Relaxed surfaces of IrP7Ba24B8O24 (P-3m1)

Miller indices refer to the conventional cell with roughly a = 11.0 Å, c = 13.6 Å. A slab's termination, or an adsorbate's site, needn't be the most stable one. Unless it was free, the lattice is the bulk crystal's, which may come from another functional.

A (10-11) slab (16 B, 48 Ba, 2 Ir, 48 O and 14 P atoms), relaxed in r2SCAN with the first 52 atoms held:
128
Lattice="11.0174 0 0 5.5087 16.568 0 0 0 31.4316" pbc="T T F"
B 8.263 12.915 13.1
B 13.772 12.915 13.1
Ba 5.509 10.32 13.216
Ba 11.017 10.336 13.179
O 7.063 12.516 13.666
O 9.465 12.516 13.665
O 12.57 12.516 13.665
O 14.972 12.516 13.666
P 5.509 0.042 13.757
P 11.017 0.042 13.757
O 1.554 4.136 13.848
O 3.956 4.136 13.849
O 7.061 4.136 13.849
O 9.463 4.136 13.848
P 8.263 8.326 13.757
P 13.772 8.326 13.757
Ba 5.509 6.316 14.335
Ba 11.017 6.332 14.298
B 2.754 3.736 14.414
B 8.263 3.736 14.414
O 2.756 2.939 15.549
O 8.261 2.939 15.549
Ba 5.509 13.679 15.582
Ba 11.017 13.675 15.582
Ba 5.509 2.845 15.731
Ba 11.017 2.82 15.721
Ba 8.268 11.079 15.7
Ba 13.767 11.079 15.7
Ba 2.753 0.228 15.834
Ba 8.265 0.228 15.834
O 5.509 10.965 15.867
O 11.017 10.951 15.854
B 11.017 10.15 16.987
B 5.509 10.168 17
Ba 2.789 7.554 17.128
Ba 8.228 7.554 17.128
O 4.308 9.767 17.567
O 6.709 9.767 17.567
O 9.816 9.753 17.556
O 12.219 9.753 17.556
O 4.308 1.39 17.747
O 6.709 1.39 17.747
Ir 5.509 5.579 17.657
P 11.017 5.579 17.657
P 8.263 13.863 17.657
P 13.772 13.863 17.657
O 1.202 1.404 17.758
O 9.816 1.404 17.758
Ba 2.789 3.603 18.186
Ba 8.228 3.603 18.186
B 5.509 0.989 18.315
B 11.017 1.007 18.327
O 5.509 16.294 7.881
O 11.017 16.294 7.87
Ba 2.749 0.227 8.105
Ba 8.268 0.226 8.104
Ba 2.769 5.277 8.394
Ba 8.248 5.276 8.394
B 5.509 15.584 9.04
B 11.017 15.592 9.034
Ba 8.261 12.932 9.474
Ba 13.772 12.93 9.475
O 6.725 15.215 9.66
O 9.802 15.224 9.655
O 12.232 15.223 9.655
O 15.309 15.216 9.661
O 4.29 6.639 9.793
O 6.728 6.64 9.794
O 9.8 6.65 9.77
O 12.234 6.651 9.77
P 2.759 2.739 10.027
P 8.259 2.739 10.027
P 5.511 11.028 10.033
Ba 8.32 8.954 10.344
Ba 13.71 8.956 10.345
Ir 11.023 11.02 10.264
B 5.508 6.361 10.403
B 11.017 6.358 10.378
O 5.508 5.738 11.648
O 11.017 5.728 11.617
Ba 11.017 13.749 11.741
Ba 11.018 2.946 11.826
Ba 5.509 2.961 11.83
Ba 5.509 13.858 11.788
Ba 8.3 16.374 11.757
Ba 13.735 16.374 11.757
Ba 2.759 5.6 11.944
Ba 8.259 5.599 11.944
O 8.259 13.707 11.954
O 13.776 13.707 11.954
Ba 5.509 8.227 19.435
O 5.509 0.199 19.46
O 11.017 0.212 19.471
Ba 11.017 8.302 19.463
Ba 2.754 0.067 19.636
Ba 8.263 0.067 19.636
Ba 8.253 10.932 19.581
Ba 13.782 10.932 19.58
Ba 5.509 14.085 19.648
Ba 11.017 14.077 19.654
O 2.753 8.155 19.781
O 8.264 8.155 19.781
B 2.754 7.544 21.031
B 8.264 7.544 21.031
Ba 5.509 4.956 21.089
Ba 11.017 4.972 21.128
P 2.765 2.891 21.355
P 8.253 2.892 21.355
P 5.509 11.144 21.358
P 11.017 11.162 21.375
O 3.973 7.26 21.634
O 7.045 7.26 21.634
O 9.481 7.274 21.646
O 12.554 7.273 21.646
O 7.046 15.22 21.738
O 9.477 15.221 21.741
O 12.558 15.222 21.742
O 14.989 15.22 21.738
Ba 5.509 0.948 21.971
Ba 11.017 0.942 21.973
B 8.261 14.852 22.361
B 13.773 14.852 22.362
Ba 5.509 8.627 23.013
Ba 11.018 8.646 23.028
Ba 5.509 13.641 23.292
Ba 11.017 13.655 23.303
O 8.259 14.148 23.523
O 13.776 14.148 23.524

A (10-12) slab (16 B, 48 Ba, 2 Ir, 48 O and 14 P atoms), relaxed in r2SCAN with the first 48 atoms held:
128
Lattice="11.0174 0 0 0 23.4011 0 0 0 26.8784" pbc="T T F"
Ba 0 0.545 11.421
Ba 5.509 0.548 11.422
B 0 20.154 11.57
B 5.509 20.167 11.588
O 1.202 19.59 11.974
O 4.308 19.599 11.989
O 6.709 19.599 11.989
O 9.816 19.59 11.974
O 1.552 7.749 12.13
O 3.954 7.749 12.129
O 7.063 7.749 12.129
O 9.465 7.749 12.13
B 2.754 7.184 12.529
B 8.263 7.184 12.529
Ba 2.756 3.403 12.698
Ba 8.261 3.403 12.698
O 2.753 6.054 13.333
O 8.265 6.054 13.333
Ba 0 9.642 13.314
Ba 5.509 9.67 13.284
P 2.754 0.03 13.439
P 8.263 0.03 13.439
P 2.754 11.73 13.439
P 8.263 11.73 13.439
Ba 0 17.576 13.423
Ba 5.509 17.556 13.405
Ba 0 5.904 13.473
Ba 5.509 5.884 13.456
O 2.756 17.407 13.546
O 8.261 17.407 13.546
Ba 0 13.79 13.594
Ba 5.509 13.818 13.564
Ba 2.753 20.058 14.18
Ba 8.265 20.058 14.18
B 2.754 16.276 14.349
B 8.263 16.276 14.349
O 1.554 15.711 14.75
O 3.956 15.711 14.749
O 7.061 15.711 14.749
O 9.463 15.711 14.75
O 1.2 3.861 14.889
O 4.307 3.871 14.905
O 6.71 3.871 14.905
O 9.817 3.861 14.889
B 0 3.294 15.29
B 5.509 3.307 15.308
Ba 0 22.913 15.457
Ba 5.509 22.916 15.458
O 3.019 1.419 7.628
Ba 5.66 1.691 7.803
O 8.249 1.594 7.898
Ba 0.363 21.975 8.076
P 2.627 19.879 8.171
Ba 5.242 21.191 8.171
P 8.276 6.977 8.443
Ba 5.544 13.918 8.555
B 2.963 0.528 8.677
B 8.284 0.498 8.721
Ba 2.218 3.43 8.79
Ba 8.602 4.004 8.78
O 4.139 23.325 9.1
O 7.056 23.323 9.116
O 9.447 23.322 9.203
O 1.777 0.329 9.362
O 6.691 11.886 9.562
O 9.834 11.658 9.661
O 4.311 11.958 9.67
O 1.217 11.736 9.775
B 0.022 11.09 9.936
B 5.494 11.259 9.87
Ba 5.7 7.164 9.957
Ba 10.875 7.257 10.013
Ba 8.239 9.752 10.291
P 5.237 3.635 10.352
O 5.475 9.958 10.367
O 0.052 9.781 10.464
Ba 2.65 17.745 10.593
Ba 2.779 9.908 10.696
Ba 8.558 13.442 10.69
Ba 2.453 13.575 10.688
Ir 5.764 15.531 10.719
O 5.527 21.277 10.759
O 11.004 21.298 10.768
Ba 2.755 21.504 10.821
Ba 8.276 21.529 10.797
P 11.016 3.801 10.895
Ba 8.267 17.424 10.923
P 10.966 15.697 10.951
P 5.457 7.764 15.928
Ba 2.758 6.036 15.955
P 5.507 19.659 15.983
Ba 2.767 1.931 16.081
Ba 8.264 1.957 16.057
O 0.019 2.184 16.119
O 5.496 2.163 16.11
Ir 0.255 7.93 16.16
Ba 7.962 9.885 16.191
Ba 3.049 10.018 16.189
Ba 8.288 13.553 16.183
Ba 8.158 5.716 16.286
O 5.56 13.68 16.414
O 10.984 13.502 16.511
P 10.746 19.825 16.526
Ba 2.73 13.708 16.587
B 5.531 12.37 16.942
Ba 5.366 16.203 16.866
Ba 0.191 16.297 16.922
B 11.003 12.202 17.008
O 6.726 11.724 17.104
O 9.819 11.503 17.208
O 4.325 11.803 17.218
O 1.183 11.574 17.316
O 7.286 23.132 17.516
O 3.938 0.138 17.675
O 1.547 0.137 17.763
O 9.648 0.135 17.778
Ba 3.093 19.457 18.099
Ba 7.726 20.03 18.089
B 8.472 22.932 18.201
B 2.776 22.963 18.157
Ba 0.035 9.542 18.324
P 2.767 16.484 18.435
Ba 10.751 2.27 18.708
P 8.136 3.581 18.707
Ba 5.871 1.486 18.802
O 2.74 21.867 18.98
Ba 0.151 21.77 19.075
O 8.528 22.041 19.251

A (10-11) slab (16 B, 48 Ba, 2 Ir, 48 O and 14 P atoms), relaxed in r2SCAN with the first 52 atoms held:
128
Lattice="11.0174 0 0 5.5087 16.568 0 0 0 31.5345" pbc="T T F"
B 8.263 12.915 13.1
B 13.772 12.915 13.1
Ba 5.509 10.32 13.216
Ba 11.017 10.336 13.179
O 7.063 12.516 13.666
O 9.465 12.516 13.665
O 12.57 12.516 13.665
O 14.972 12.516 13.666
P 5.509 0.042 13.757
P 11.017 0.042 13.757
O 1.554 4.136 13.848
O 3.956 4.136 13.849
O 7.061 4.136 13.849
O 9.463 4.136 13.848
P 8.263 8.326 13.757
P 13.772 8.326 13.757
Ba 5.509 6.316 14.335
Ba 11.017 6.332 14.298
B 2.754 3.736 14.414
B 8.263 3.736 14.414
O 2.756 2.939 15.549
O 8.261 2.939 15.549
Ba 5.509 13.679 15.582
Ba 11.017 13.675 15.582
Ba 5.509 2.845 15.731
Ba 11.017 2.82 15.721
Ba 8.268 11.079 15.7
Ba 13.767 11.079 15.7
Ba 2.753 0.228 15.834
Ba 8.265 0.228 15.834
O 5.509 10.965 15.867
O 11.017 10.951 15.854
B 11.017 10.15 16.987
B 5.509 10.168 17
Ba 2.789 7.554 17.128
Ba 8.228 7.554 17.128
O 4.308 9.767 17.567
O 6.709 9.767 17.567
O 9.816 9.753 17.556
O 12.219 9.753 17.556
O 4.308 1.39 17.747
O 6.709 1.39 17.747
Ir 5.509 5.579 17.657
P 11.017 5.579 17.657
P 8.263 13.863 17.657
P 13.772 13.863 17.657
O 1.202 1.404 17.758
O 9.816 1.404 17.758
Ba 2.789 3.603 18.186
Ba 8.228 3.603 18.186
B 5.509 0.989 18.315
B 11.017 1.007 18.327
O 5.509 16.415 7.927
O 11.018 16.418 7.91
Ba 2.744 0.391 8.091
Ba 8.275 0.391 8.091
B 5.509 15.694 9.074
B 11.018 15.723 9.07
Ba 8.328 13.124 9.402
Ba 13.706 13.124 9.402
O 6.726 15.314 9.691
O 9.803 15.349 9.693
O 12.233 15.35 9.694
O 15.31 15.314 9.691
P 5.509 11.344 10.018
Ba 8.24 9.112 10.13
Ba 13.796 9.112 10.131
Ir 11.017 11.472 10.132
P 2.756 2.561 10.277
P 8.262 2.561 10.276
O 4.308 7.269 10.336
O 6.709 7.27 10.337
O 9.817 7.296 10.347
O 12.217 7.298 10.349
B 5.509 6.798 10.774
B 11.017 6.807 10.767
Ba 2.751 5.605 11.578
Ba 8.266 5.604 11.578
O 11.017 5.749 11.715
Ba 5.509 3.095 11.825
Ba 11.018 3.084 11.82
O 5.509 5.77 11.754
Ba 5.508 13.914 11.756
Ba 11.017 13.862 11.757
Ba 8.283 16.405 11.754
Ba 13.752 16.405 11.754
O 8.258 13.707 11.965
O 13.777 13.707 11.965
Ba 8.254 10.935 19.335
Ba 13.781 10.935 19.335
O 5.509 0.193 19.468
O 11.017 0.203 19.477
Ba 5.509 8.234 19.493
Ba 11.017 8.295 19.52
Ba 2.753 0.11 19.597
Ba 8.264 0.11 19.597
Ba 5.509 14.125 19.647
Ba 11.017 14.12 19.651
O 8.268 8.298 19.876
O 13.767 8.298 19.876
Ba 5.509 4.926 20.853
Ba 11.017 4.929 20.969
B 2.752 7.523 21.034
B 8.266 7.523 21.034
P 2.758 2.853 21.345
P 8.26 2.853 21.345
O 3.974 7.159 21.584
O 7.044 7.159 21.585
O 9.486 7.172 21.6
O 12.549 7.172 21.6
P 5.509 11.208 21.673
P 11.017 11.21 21.689
O 7.048 15.275 21.823
O 9.478 15.275 21.823
O 12.557 15.275 21.823
O 14.987 15.275 21.823
Ba 5.509 1.121 21.934
Ba 11.017 1.109 21.934
B 8.263 14.808 22.299
B 13.772 14.808 22.299
Ba 5.509 8.123 23.277
Ba 11.017 8.172 23.291
Ba 8.255 11.325 23.262
Ba 13.779 11.325 23.262
O 8.262 13.828 23.301
O 13.773 13.828 23.301
Ba 5.509 13.98 23.482
Ba 11.017 13.982 23.484

A (11-22) slab (24 B, 72 Ba, 3 Ir, 72 O and 21 P atoms), relaxed in r2SCAN with the first 72 atoms held:
192
Lattice="17.4598 0 0 0 19.0826 0 0 0 28.3773" pbc="T T F"
O 14.104 2.282 11.913
O 5.395 7.259 11.93
O 14.105 11.824 11.912
O 5.396 16.8 11.929
O 5.188 2.487 12.214
O 13.868 7.055 12.173
O 5.173 12.027 12.204
O 13.881 16.597 12.186
Ba 7.775 1.57 12.272
Ba 16.453 7.95 12.277
Ba 7.731 11.111 12.326
Ba 16.455 17.491 12.274
Ba 4.417 0.006 13.136
Ba 13.102 0 13.099
B 4.432 3.18 13.148
O 4.43 4.568 13.146
P 0.04 4.771 13.126
P 8.77 4.771 13.126
O 13.11 4.973 13.106
B 13.108 6.361 13.104
Ba 13.122 9.535 13.116
B 4.415 12.722 13.134
O 4.415 14.107 13.135
P 0.04 14.312 13.126
P 8.77 14.312 13.126
O 13.124 14.517 13.117
B 13.125 15.902 13.118
Ba 4.437 9.541 13.153
Ba 9.808 17.513 13.926
Ba 1.087 1.591 13.975
O 12.351 7.055 14.038
Ba 9.764 7.971 13.98
Ba 1.085 11.132 13.978
O 12.367 16.597 14.048
O 3.671 2.487 14.078
O 3.658 12.027 14.066
O 12.144 2.282 14.322
O 3.436 7.259 14.339
O 12.143 11.824 14.323
O 3.434 16.8 14.34
Ba 14.716 3.182 14.412
Ba 6.015 6.401 14.436
Ba 14.718 12.722 14.414
Ba 6.009 15.902 14.431
Ba 11.387 4.774 15.249
P 7.032 0 15.263
P 15.762 0 15.263
O 11.387 0.203 15.253
B 11.387 1.59 15.255
Ba 2.682 4.768 15.269
B 2.676 7.951 15.271
O 2.679 9.338 15.27
Ir 7.032 9.541 15.263
P 15.762 9.541 15.263
O 11.385 9.745 15.255
B 11.387 11.132 15.255
Ba 2.676 14.309 15.277
Ba 11.381 14.315 15.257
B 2.677 17.492 15.271
O 2.676 18.879 15.273
Ba 8.055 3.18 16.095
Ba 16.805 6.361 16.112
Ba 8.048 12.681 16.09
Ba 16.807 15.9 16.113
O 10.629 2.283 16.185
O 1.92 7.258 16.202
O 10.627 11.824 16.186
O 1.919 16.8 16.204
O 10.392 16.596 16.447
O 1.697 2.486 16.477
O 10.405 7.056 16.46
O 1.712 12.028 16.487
Ba 10.131 4.008 7.199
Ba 1.455 5.615 7.244
Ba 10.11 13.538 7.226
Ba 1.43 15.175 7.246
O 17.278 7.353 7.835
O 17.233 16.895 7.821
O 8.66 2.192 7.912
O 8.547 11.755 7.851
B 16.671 6.576 8.814
B 7.94 12.519 8.841
B 16.635 16.124 8.809
B 7.996 2.97 8.854
O 8.273 4.324 8.934
O 17.009 5.24 8.935
O 16.984 14.791 8.938
Ba 16.769 0.042 9.017
Ba 8.056 9.516 9.034
Ba 16.802 9.584 9.03
O 8.26 13.86 8.959
P 12.059 5.084 9.142
P 12.042 14.678 9.139
Ba 8.232 19.028 9.133
P 3.347 4.429 9.161
P 3.323 13.979 9.159
O 7.115 2.352 9.73
O 15.784 7.188 9.693
O 7.066 11.896 9.723
O 15.752 16.736 9.69
Ba 4.457 1.558 9.825
Ba 13.135 7.966 9.808
Ba 4.408 11.119 9.841
Ba 13.069 17.532 9.846
O 15.747 11.825 10.141
O 15.756 2.284 10.153
O 7.036 7.261 10.159
O 7.031 16.8 10.152
Ba 0.68 3.325 10.456
Ba 9.405 6.22 10.468
Ba 0.656 12.885 10.456
Ba 9.409 15.787 10.497
Ba 14.815 4.747 10.721
Ba 6.094 4.788 10.75
Ba 6.09 14.339 10.733
Ba 14.794 14.299 10.715
O 14.855 0.214 10.924
O 6.152 9.33 10.947
O 14.868 9.753 10.927
B 14.906 1.605 10.998
B 6.193 7.938 11.013
B 14.905 11.147 10.996
B 6.199 17.48 11.014
O 6.172 18.873 10.96
P 1.69 0.078 11.064
P 10.412 9.462 11.084
P 1.7 9.615 11.089
Ir 10.365 18.893 11.156
Ba 11.555 3.122 11.759
Ba 2.847 6.411 11.783
Ba 11.552 12.675 11.76
Ba 2.846 15.954 11.779
Ba 4.268 1.616 16.601
Ba 12.966 7.895 16.605
Ba 4.269 11.186 16.61
Ba 12.943 17.45 16.608
P 14.123 4.695 17.314
P 5.384 4.864 17.302
P 14.128 14.237 17.326
P 5.377 14.379 17.322
B 0.907 3.166 17.401
O 9.644 4.988 17.442
B 9.602 6.379 17.374
B 0.916 12.711 17.404
O 9.635 14.522 17.427
B 9.593 15.917 17.362
O 0.94 4.558 17.462
O 0.961 14.105 17.473
Ba 1.026 0.023 17.644
Ba 6.436 8.192 17.737
Ba 9.752 9.52 17.663
Ba 1.016 9.567 17.665
Ba 9.681 19.056 17.655
Ba 15.155 1.437 17.947
Ba 15.154 10.983 17.938
Ba 6.347 17.644 17.932
O 8.761 7.065 18.221
O 8.757 16.592 18.225
O 0.082 2.484 18.272
O 0.068 12.035 18.254
Ba 11.377 3.188 18.558
Ba 2.7 6.354 18.565
Ba 11.397 12.752 18.552
Ba 2.711 15.923 18.565
O 8.748 2.441 18.693
O 0.034 7.132 18.697
O 8.763 11.975 18.665
O 0.055 16.685 18.704
Ir 3.844 18.704 19.046
P 12.479 0.325 19.214
P 3.801 9.212 19.186
P 12.48 9.875 19.226
O 7.482 0.5 19.384
Ba 16.487 4.736 19.366
Ba 7.729 4.844 19.362
O 7.572 10.007 19.405
Ba 16.507 14.281 19.373
Ba 7.747 14.357 19.353
B 7.831 1.828 19.546
O 16.274 9.078 19.465
B 7.891 11.347 19.544
O 16.289 18.626 19.474
B 16.615 7.742 19.582
B 16.633 17.291 19.591
O 7.202 2.599 20.511
O 7.285 12.099 20.54
O 16.015 6.966 20.567
O 16.038 16.512 20.575
Ba 5.368 0.934 20.853
Ba 5.725 10.292 21.133
Ba 14.357 18.217 21.14
Ba 14.372 8.692 21.151

A (01-11) slab (16 B, 48 Ba, 2 Ir, 48 O and 14 P atoms), relaxed in r2SCAN with the first 52 atoms held:
128
Lattice="11.0174 0 0 -5.5087 16.568 0 0 0 31.3846" pbc="T T F"
B -2.754 9.169 13.096
B 2.754 9.169 13.096
Ba 0 11.763 13.213
Ba 5.509 11.762 13.216
P 0 5.495 13.739
Ir 5.509 5.495 13.739
O -1.554 9.567 13.663
O 1.554 9.567 13.663
O 3.956 9.566 13.662
O 7.061 9.566 13.662
P -2.754 13.779 13.739
P 2.754 13.779 13.739
O 1.554 1.423 13.814
O 3.956 1.423 13.815
O 7.061 1.423 13.815
O 9.463 1.423 13.814
Ba 0 15.796 14.261
Ba 5.509 15.794 14.264
B 2.754 1.821 14.381
B 8.263 1.821 14.381
O 2.756 2.621 15.514
O 8.261 2.621 15.514
Ba 0 8.404 15.579
Ba 5.509 8.374 15.551
Ba 0 2.743 15.684
Ba 5.509 2.761 15.664
Ba -2.76 10.999 15.7
Ba 2.76 10.999 15.7
Ba 2.789 5.328 15.777
Ba 8.228 5.328 15.777
O 0 11.117 15.864
O 5.509 11.101 15.873
B 0 11.916 16.996
B 5.509 11.898 17.009
Ba -2.756 14.508 17.114
Ba 2.756 14.508 17.114
P 2.754 8.242 17.639
P 8.263 8.242 17.639
O -1.2 12.315 17.565
O 1.2 12.315 17.565
O 4.307 12.3 17.574
O 6.71 12.3 17.574
P 0 16.526 17.639
P 5.509 16.526 17.639
O -1.202 4.185 17.703
O 1.202 4.185 17.703
O 4.308 4.169 17.713
O 6.709 4.169 17.713
Ba 2.753 1.977 18.163
Ba 8.265 1.977 18.163
B 0 4.586 18.269
B 5.509 4.568 18.282
O 0 5.771 7.89
O 5.509 5.796 7.877
Ba 2.749 5.292 8.108
Ba 8.269 5.292 8.108
Ba 2.76 0.288 8.36
Ba 8.257 0.288 8.36
B 0 6.469 9.057
B 5.509 6.474 9.053
Ba -2.755 9.131 9.448
Ba 2.755 9.131 9.448
O -1.216 6.836 9.677
O 1.216 6.836 9.677
O 4.295 6.829 9.685
O 6.723 6.829 9.685
O -4.29 15.485 9.736
O -1.218 15.482 9.745
O 1.218 15.482 9.745
O 4.29 15.485 9.736
P 2.769 2.799 10.028
P 8.248 2.799 10.028
P 5.509 11.041 10.048
P 0 11.082 10.034
Ba -2.74 13.168 10.26
Ba 2.74 13.168 10.26
B 5.509 15.768 10.345
B 0 15.768 10.353
O 0 16.391 11.597
O 5.509 16.389 11.59
Ba 0 2.607 11.797
Ba 5.509 2.616 11.824
Ba 2.821 5.698 11.783
Ba 8.196 5.698 11.783
Ba 0 8.226 11.771
Ba 5.509 8.23 11.792
Ba -2.755 16.513 11.913
Ba 2.755 16.513 11.913
O -2.755 8.379 11.95
O 2.755 8.379 11.95
O 0 5.368 19.421
O 5.509 5.361 19.426
Ba 0 13.844 19.438
Ba 5.509 13.781 19.468
Ba 2.757 5.489 19.606
Ba 8.261 5.489 19.606
Ba 0 8.027 19.575
Ba 5.509 8.055 19.629
Ba -2.703 11.162 19.612
Ba 2.703 11.162 19.612
O -2.756 13.916 19.776
O 2.756 13.916 19.776
B -2.748 14.537 21.025
B 2.748 14.537 21.025
Ba 0 0.576 21.114
Ba 5.509 0.52 21.232
Ir 0 10.986 21.278
P 2.754 2.674 21.351
P 8.264 2.674 21.351
P 5.509 10.968 21.384
O -3.968 14.836 21.626
O -1.529 14.795 21.633
O 1.529 14.795 21.633
O 3.968 14.836 21.626
O -1.537 6.936 21.677
O 1.537 6.936 21.677
O 3.968 6.92 21.707
O 7.05 6.92 21.707
Ba 0 4.626 21.939
Ba 5.509 4.598 21.931
B 2.748 7.308 22.305
B 8.269 7.308 22.305
Ba 0 13.175 22.882
Ba 5.509 13.504 23.031
Ba 0 8.557 23.181
Ba 5.509 8.471 23.28
O 2.735 8.039 23.452
O 8.282 8.039 23.452

A (01-12) slab (16 B, 48 Ba, 2 Ir, 48 O and 14 P atoms), relaxed in r2SCAN with the first 48 atoms held:
128
Lattice="11.0174 0 0 0 23.4011 0 0 0 26.7646" pbc="T T F"
Ba 0 9.886 11.833
Ba 5.509 9.886 11.829
O 2.756 13.503 11.88
O 8.261 13.503 11.88
Ba 0 1.936 12.044
Ba 5.509 1.946 12.019
P 2.754 7.81 12.009
P 8.263 7.81 12.009
Ba 0 13.675 12
Ba 5.509 13.685 11.975
P 2.754 19.511 12.009
P 8.263 19.511 12.009
O 2.753 2.118 12.138
O 8.265 2.118 12.138
Ba 0 5.735 12.189
Ba 5.509 5.735 12.186
Ba 2.719 22.879 12.794
Ba 8.298 22.879 12.794
B 2.754 3.249 12.94
B 8.263 3.249 12.94
O 1.552 3.813 13.342
O 3.954 3.814 13.342
O 7.063 3.814 13.342
O 9.465 3.813 13.342
O 1.202 15.707 13.423
O 4.308 15.695 13.437
O 6.709 15.695 13.437
O 9.816 15.707 13.423
B 0 16.274 13.822
B 5.509 16.261 13.84
Ba 5.509 20.044 14.005
Ba 0 20.082 14.022
Ba 2.753 13.778 14.592
Ba 8.265 13.778 14.592
O 0 17.404 14.627
O 5.509 17.392 14.641
Ir 0 0 14.771
P 5.509 0 14.771
Ba 2.749 5.843 14.786
Ba 8.268 5.843 14.786
P 0 11.701 14.771
P 5.509 11.701 14.771
Ba 2.749 17.558 14.756
Ba 8.268 17.558 14.756
O 0 5.997 14.914
O 5.509 6.009 14.9
Ba 2.753 9.623 14.949
Ba 8.265 9.623 14.949
O 1.204 7.872 8.249
O 4.305 7.923 8.223
O 6.712 7.923 8.223
O 9.813 7.872 8.249
B 0 8.488 8.428
B 5.509 8.543 8.376
Ba 0 12.529 8.634
Ba 5.509 12.469 8.631
Ba 2.791 6.002 8.686
Ba 8.227 6.002 8.686
O 5.509 9.92 8.789
O 0 9.848 8.885
Ba 2.734 9.645 9.238
Ba 8.284 9.645 9.238
P 5.509 3.786 9.444
Ba 2.794 21.362 9.409
Ba 8.223 21.362 9.409
Ba 2.769 2.041 9.522
Ba 8.249 2.041 9.522
P 0 3.74 9.506
P 0 15.654 9.455
O 0 21.275 9.524
O 5.509 21.379 9.454
Ir 5.509 15.951 9.7
B 0 22.496 10.198
B 5.509 22.558 10.185
Ba 5.509 18.54 10.254
Ba 0 18.706 10.365
O 1.558 11.897 10.549
O 3.945 11.928 10.508
O 7.072 11.928 10.508
O 9.459 11.897 10.549
O 1.21 23.101 10.537
O 9.807 23.101 10.537
O 4.296 23.149 10.553
O 6.721 23.149 10.553
B 2.749 12.449 10.993
B 8.269 12.449 10.993
Ba 2.776 16.032 11.122
Ba 8.241 16.032 11.122
Ba 0 3.469 15.664
Ba 5.509 3.474 15.684
B 0 7.063 15.789
B 5.509 7.066 15.784
O 1.195 7.605 16.24
O 4.313 7.604 16.241
O 6.704 7.604 16.241
O 9.822 7.605 16.24
O 1.55 19.802 16.239
O 3.972 19.802 16.249
O 7.046 19.802 16.249
O 9.468 19.802 16.239
Ba 2.656 0.792 16.346
Ba 8.362 0.792 16.346
B 2.76 20.405 16.577
B 8.258 20.405 16.577
O 2.759 21.632 17.244
O 8.258 21.632 17.244
P 2.735 3.81 17.272
P 8.282 3.81 17.272
P 2.749 15.73 17.323
P 8.268 15.73 17.323
Ba 0 17.449 17.269
Ba 5.509 17.442 17.265
Ba 0 21.577 17.352
Ba 5.509 21.563 17.397
Ba 0 9.859 17.547
Ba 5.509 9.858 17.545
O 2.755 9.628 17.911
O 8.262 9.628 17.911
Ba 2.752 6.98 18.148
Ba 8.265 6.98 18.148
Ba 0 13.505 18.136
Ba 5.509 13.506 18.138
B 2.755 10.987 18.372
B 8.263 10.987 18.372
O 3.959 11.604 18.549
O 7.058 11.604 18.549
O 1.551 11.602 18.554
O 9.466 11.602 18.554
